Relaxed surfaces of TmNi4P2 (P42/mnm)

Miller indices refer to the conventional cell with roughly a = 7.0 Å, c = 3.6 Å. A slab's termination, or an adsorbate's site, needn't be the most stable one. Unless it was free, the lattice is the bulk crystal's, which may come from another functional.

A (211) slab (32 Ni, 16 P and 8 Tm atoms), relaxed in RPBE:
56
Lattice="7.9936 0 0 -3.2704 9.6133 0 0 0 24.0648" pbc="T T F"
P 4.125 1.608 7.798
Ni 1.904 9.234 7.841
P 0.128 1.388 8.034
Ni 3.311 7.028 8.179
Ni 2.063 2.508 8.302
Tm 4.669 4.312 8.411
Tm -0.937 9.18 8.464
Ni -0.26 3.536 8.617
Ni 1.714 5.1 8.577
P 1.173 7.292 8.628
Ni -0.675 6.064 8.727
Ni 6.068 1.69 9.004
P 5.339 7.054 9.033
Ni 4.204 9.156 9.171
Ni 3.679 1.738 10.08
P 2.512 3.755 10.171
Ni 1.76 9.142 10.296
P 6.445 3.468 10.44
Ni 0.408 4.726 10.714
Ni 6.001 5.705 10.835
Tm 3.056 6.511 10.823
Ni 0.163 7.285 10.824
Tm 0.739 1.699 10.855
Ni -2.266 8.25 11.022
P -0.327 9.502 11.232
Ni 4.412 3.843 11.422
P 3.697 9.219 11.463
Ni 5.77 1.61 11.634
Ni 2.041 3.918 12.431
Ni 3.4 1.685 12.643
P 0.843 5.922 12.602
P 4.868 5.64 12.833
Ni -1.187 6.892 13.042
Tm -0.922 3.83 13.21
Ni 4.378 7.857 13.241
Tm 1.485 8.631 13.242
Ni -1.46 9.436 13.23
Ni 7.403 0.802 13.351
P 1.366 2.06 13.625
Ni 2.781 6 13.769
P 5.299 1.774 13.894
Ni 4.132 3.791 13.985
Ni 0.337 5.986 14.894
P -0.799 8.088 15.032
Ni 1.743 3.838 15.06
Ni -2.777 9.077 15.337
Ni 0.078 1.993 15.448
P 3.367 7.849 15.437
Ni 6.097 0.428 15.488
Tm 5.478 5.962 15.601
Tm 3.142 1.216 15.654
Ni 5.748 3.021 15.763
Ni 1.23 8.113 15.886
P -0.31 4.14 16.031
Ni 2.637 5.907 16.224
P 3.686 3.921 16.267

A (211) slab with H added as an adsorbate (1 H, 32 Ni, 16 P and 8 Tm atoms), relaxed in RPBE with the first 32 atoms held:
57
Lattice="7.9936 0 0 -3.2704 9.6133 0 0 0 24.0648" pbc="T T F"
P 4.125 1.608 6.548
Ni 1.904 9.234 6.591
P 0.128 1.388 6.784
Ni 3.311 7.028 6.929
Ni 2.063 2.508 7.052
Tm 4.669 4.312 7.161
Tm -0.937 9.18 7.214
Ni 1.714 5.1 7.327
Ni -0.26 3.536 7.367
P 1.173 7.292 7.378
Ni -0.675 6.064 7.477
Ni 6.068 1.69 7.754
P 5.339 7.054 7.783
Ni 4.204 9.156 7.921
Ni 3.679 1.738 8.83
P 2.512 3.755 8.921
Ni 1.76 9.142 9.046
P 6.445 3.468 9.19
Ni 0.408 4.726 9.464
Tm 0.739 1.699 9.605
Ni 6.001 5.705 9.585
Tm 3.056 6.511 9.573
Ni 0.163 7.285 9.574
Ni -2.266 8.25 9.772
P -0.327 9.502 9.982
Ni 4.412 3.843 10.172
P 3.697 9.219 10.213
Ni 5.77 1.61 10.384
Ni 2.041 3.918 11.181
Ni 3.4 1.685 11.393
P 0.843 5.922 11.352
P 4.868 5.64 11.583
Ni -1.187 6.88 11.777
Tm -0.917 3.816 11.96
Ni 4.398 7.876 12.038
Tm 1.489 8.629 11.991
Ni -1.464 9.433 11.98
Ni 7.404 0.812 12.107
P 1.359 2.063 12.374
Ni 2.789 5.999 12.508
P 5.295 1.759 12.651
Ni 4.133 3.784 12.725
Ni 0.331 5.964 13.634
P -0.796 8.058 13.749
Ni 1.749 3.836 13.799
Ni 6.089 0.419 14.241
P 3.371 7.84 14.176
Ni -2.755 9.069 14.189
Ni 0.128 1.97 14.306
Tm 3.094 1.184 14.42
Tm 5.48 5.951 14.354
Ni 5.747 3.015 14.496
Ni 1.23 8.091 14.618
P -0.313 4.125 14.773
P 3.688 3.908 15.006
Ni 2.638 5.898 14.958
H 0.884 0.729 15.182

A (211) slab with H added as an adsorbate (1 H, 32 Ni, 16 P and 8 Tm atoms), relaxed in RPBE with the first 32 atoms held:
57
Lattice="7.9936 0 0 -3.2704 9.6133 0 0 0 24.0648" pbc="T T F"
P 4.125 1.608 6.548
Ni 1.904 9.234 6.591
P 0.128 1.388 6.784
Ni 3.311 7.028 6.929
Ni 2.063 2.508 7.052
Tm 4.669 4.312 7.161
Tm -0.937 9.18 7.214
Ni 1.714 5.1 7.327
Ni -0.26 3.536 7.367
P 1.173 7.292 7.378
Ni -0.675 6.064 7.477
Ni 6.068 1.69 7.754
P 5.339 7.054 7.783
Ni 4.204 9.156 7.921
Ni 3.679 1.738 8.83
P 2.512 3.755 8.921
Ni 1.76 9.142 9.046
P 6.445 3.468 9.19
Ni 0.408 4.726 9.464
Tm 0.739 1.699 9.605
Ni 6.001 5.705 9.585
Tm 3.056 6.511 9.573
Ni 0.163 7.285 9.574
Ni -2.266 8.25 9.772
P -0.327 9.502 9.982
Ni 4.412 3.843 10.172
P 3.697 9.219 10.213
Ni 5.77 1.61 10.384
Ni 2.041 3.918 11.181
Ni 3.4 1.685 11.393
P 0.843 5.922 11.352
P 4.868 5.64 11.583
Ni -1.187 6.885 11.785
Tm -0.922 3.823 11.958
Ni 4.39 7.867 12.004
Tm 1.487 8.638 11.99
Ni -1.467 9.437 11.987
Ni 7.409 0.809 12.093
P 1.369 2.058 12.38
Ni 2.784 6.002 12.517
P 5.309 1.753 12.663
Ni 4.128 3.785 12.728
Ni 0.332 5.984 13.634
Ni 1.741 3.828 13.804
P -0.806 8.082 13.769
P 3.34 7.798 14.14
Ni -2.783 9.052 14.155
Ni 6.138 0.412 14.282
Ni 0.106 1.998 14.263
Tm 3.152 1.201 14.407
Tm 5.474 5.957 14.351
Ni 5.745 3.038 14.503
Ni 1.225 8.111 14.622
P -0.31 4.153 14.774
P 3.685 3.908 15.016
Ni 2.619 5.88 14.974
H 7.734 0.61 15.125

A (211) slab with H added as an adsorbate (1 H, 32 Ni, 16 P and 8 Tm atoms), relaxed in RPBE with the first 32 atoms held:
57
Lattice="7.9936 0 0 -3.2704 9.6133 0 0 0 24.0648" pbc="T T F"
P 4.125 1.608 6.548
Ni 1.904 9.234 6.591
P 0.128 1.388 6.784
Ni 3.311 7.028 6.929
Ni 2.063 2.508 7.052
Tm 4.669 4.312 7.161
Tm -0.937 9.18 7.214
Ni 1.714 5.1 7.327
Ni -0.26 3.536 7.367
P 1.173 7.292 7.378
Ni -0.675 6.064 7.477
Ni 6.068 1.69 7.754
P 5.339 7.054 7.783
Ni 4.204 9.156 7.921
Ni 3.679 1.738 8.83
P 2.512 3.755 8.921
Ni 1.76 9.142 9.046
P 6.445 3.468 9.19
Ni 0.408 4.726 9.464
Tm 0.739 1.699 9.605
Ni 6.001 5.705 9.585
Tm 3.056 6.511 9.573
Ni 0.163 7.285 9.574
Ni -2.266 8.25 9.772
P -0.327 9.502 9.982
Ni 4.412 3.843 10.172
P 3.697 9.219 10.213
Ni 5.77 1.61 10.384
Ni 2.041 3.918 11.181
Ni 3.4 1.685 11.393
P 0.843 5.922 11.352
P 4.868 5.64 11.583
Ni -1.186 6.902 11.786
Tm -0.924 3.833 11.967
Ni 4.373 7.857 11.986
Tm 1.484 8.635 11.991
Ni -1.466 9.448 11.975
Ni 7.371 0.795 12.134
P 1.365 2.061 12.385
Ni 2.784 5.99 12.511
P 5.311 1.784 12.611
Ni 4.153 3.785 12.753
Ni 0.328 6.002 13.642
Ni 1.729 3.857 13.808
P -0.802 8.108 13.778
Ni -2.773 9.108 14.073
Ni 0.078 2.02 14.195
P 3.374 7.892 14.17
Ni 6.074 0.472 14.333
Tm 5.473 5.981 14.348
Tm 3.192 1.261 14.417
Ni 5.704 2.974 14.617
Ni 1.224 8.122 14.623
P -0.348 4.167 14.758
P 3.644 3.991 15.011
Ni 2.618 5.97 14.965
H 5.396 1.52 15.426

A (211) slab with CH3 added as an adsorbate (1 C, 3 H, 32 Ni, 16 P and 8 Tm atoms), relaxed in RPBE with the first 32 atoms held:
60
Lattice="7.9936 0 0 -3.2704 9.6133 0 0 0 24.0648" pbc="T T F"
P 4.125 1.608 6.548
Ni 1.904 9.234 6.591
P 0.128 1.388 6.784
Ni 3.311 7.028 6.929
Ni 2.063 2.508 7.052
Tm 4.669 4.312 7.161
Tm -0.937 9.18 7.214
Ni 1.714 5.1 7.327
Ni -0.26 3.536 7.367
P 1.173 7.292 7.378
Ni -0.675 6.064 7.477
Ni 6.068 1.69 7.754
P 5.339 7.054 7.783
Ni 4.204 9.156 7.921
Ni 3.679 1.738 8.83
P 2.512 3.755 8.921
Ni 1.76 9.142 9.046
P 6.445 3.468 9.19
Ni 0.408 4.726 9.464
Tm 0.739 1.699 9.605
Ni 6.001 5.705 9.585
Tm 3.056 6.511 9.573
Ni 0.163 7.285 9.574
Ni -2.266 8.25 9.772
P -0.327 9.502 9.982
Ni 4.412 3.843 10.172
P 3.697 9.219 10.213
Ni 5.77 1.61 10.384
Ni 2.041 3.918 11.181
Ni 3.4 1.685 11.393
P 0.843 5.922 11.352
P 4.868 5.64 11.583
Ni -1.186 6.892 11.783
Tm -0.921 3.838 11.962
Ni 4.376 7.849 11.972
Tm 1.481 8.632 12.003
Ni -1.468 9.442 11.972
Ni 7.346 0.779 12.16
P 1.35 2.055 12.372
Ni 2.788 5.996 12.508
P 5.309 1.774 12.656
Ni 4.128 3.79 12.727
Ni 0.365 6.058 13.654
Ni 1.742 3.845 13.794
P -0.791 8.099 13.768
P 3.359 7.824 14.128
Ni -2.787 9.066 14.07
Ni 0.068 2.016 14.199
Tm 5.488 5.973 14.345
Ni 6.058 0.439 14.353
Tm 3.15 1.231 14.403
Ni 5.761 3.078 14.492
P -0.294 4.18 14.772
Ni 1.218 8.171 14.753
P 3.681 3.939 15.005
Ni 2.622 5.914 14.964
C 4.865 0.078 16.152
H 5.84 0.411 16.554
H 4.135 0.811 16.569
H 1.389 8.73 16.693

A (211) slab with CH3 added as an adsorbate (1 C, 3 H, 32 Ni, 16 P and 8 Tm atoms), relaxed in RPBE with the first 32 atoms held:
60
Lattice="7.9936 0 0 -3.2704 9.6133 0 0 0 24.0648" pbc="T T F"
P 4.125 1.608 6.548
Ni 1.904 9.234 6.591
P 0.128 1.388 6.784
Ni 3.311 7.028 6.929
Ni 2.063 2.508 7.052
Tm 4.669 4.312 7.161
Tm -0.937 9.18 7.214
Ni 1.714 5.1 7.327
Ni -0.26 3.536 7.367
P 1.173 7.292 7.378
Ni -0.675 6.064 7.477
Ni 6.068 1.69 7.754
P 5.339 7.054 7.783
Ni 4.204 9.156 7.921
Ni 3.679 1.738 8.83
P 2.512 3.755 8.921
Ni 1.76 9.142 9.046
P 6.445 3.468 9.19
Ni 0.408 4.726 9.464
Tm 0.739 1.699 9.605
Ni 6.001 5.705 9.585
Tm 3.056 6.511 9.573
Ni 0.163 7.285 9.574
Ni -2.266 8.25 9.772
P -0.327 9.502 9.982
Ni 4.412 3.843 10.172
P 3.697 9.219 10.213
Ni 5.77 1.61 10.384
Ni 2.041 3.918 11.181
Ni 3.4 1.685 11.393
P 0.843 5.922 11.352
P 4.868 5.64 11.583
Ni -1.189 6.886 11.782
Tm -0.919 3.835 11.966
Ni 4.38 7.854 11.975
Tm 1.477 8.63 12.005
Ni -1.461 9.44 11.978
Ni 7.378 0.794 12.129
P 1.364 2.058 12.377
Ni 2.792 6 12.507
P 5.298 1.769 12.656
Ni 4.128 3.791 12.727
Ni 0.372 6.066 13.65
Ni 1.738 3.844 13.8
P -0.795 8.087 13.77
P 3.335 7.828 14.143
Ni -2.794 9.06 14.076
Ni 0.073 2.005 14.201
Ni 6.098 0.425 14.278
Tm 5.485 5.976 14.348
Tm 3.143 1.208 14.436
Ni 5.758 3.062 14.491
P -0.298 4.179 14.772
Ni 1.188 8.21 14.819
P 3.682 3.942 14.997
Ni 2.603 5.914 14.96
C 1.185 9.538 16.366
H 5.374 0.424 16.708
H 3.617 0.586 16.703
H 1.065 8.625 16.987
